Relaxed structures: PbFI on MoO3

In the stack, the two sheets are strained by up to about 3% to share a cell.

The stack (F8I8Mo10O30Pb8), relaxed in r2SCAN+rVV10:
64
Lattice="8.3196 0 0 0.1826 8.4535 0 0 0 29.6137" pbc="T T F"
O 5.793 1.151 6.995
O 2.498 2.84 6.995
O 7.527 4.532 6.995
O 4.235 6.224 6.995
O 0.946 7.912 6.996
Mo 5.746 1.06 8.661
Mo 2.451 2.751 8.662
Mo 7.481 4.442 8.662
Mo 4.19 6.133 8.661
Mo 0.9 7.823 8.662
O 1.655 1.195 8.937
O 6.682 2.887 8.937
O 3.392 4.577 8.935
O 8.42 6.268 8.937
O 5.129 7.959 8.936
O 7.5 0.426 9.19
O 4.207 2.116 9.192
O 0.915 3.808 9.188
O 5.944 5.499 9.191
O 2.653 7.189 9.191
O 5.852 1.265 11.086
O 2.557 2.959 11.084
O 7.59 4.649 11.091
O 4.296 6.339 11.098
O 1.003 8.029 11.094
O 3.372 0.492 11.343
O 5.113 3.878 11.343
O 1.821 5.568 11.346
O 6.847 7.258 11.349
O 0.082 2.186 11.355
Mo 7.603 0.628 11.624
Mo 4.311 2.32 11.603
Mo 1.02 4.012 11.622
Mo 6.049 5.701 11.623
Mo 2.756 7.391 11.625
O 7.549 0.537 13.293
O 4.255 2.224 13.269
O 0.981 3.93 13.291
O 6.017 5.604 13.291
O 2.707 7.309 13.294
I 0.357 2.279 16.497
I 0.444 6.508 16.474
I 4.602 6.514 16.498
I 4.523 2.287 16.556
Pb 2.389 0.167 18.103
Pb 6.554 0.169 18.103
Pb 2.477 4.398 18.104
Pb 6.642 4.399 18.103
F 2.432 2.284 19.549
F 2.525 6.51 19.547
F 6.687 6.509 19.548
F 0.31 0.168 19.557
F 4.469 0.167 19.559
F 6.599 2.283 19.55
F 0.402 4.397 19.556
F 4.562 4.4 19.559
Pb 0.355 2.284 20.995
Pb 4.515 2.284 20.991
Pb 0.446 6.511 20.996
Pb 4.607 6.511 20.994
I 2.39 0.17 22.601
I 6.55 0.17 22.601
I 2.481 4.397 22.601
I 6.641 4.397 22.601
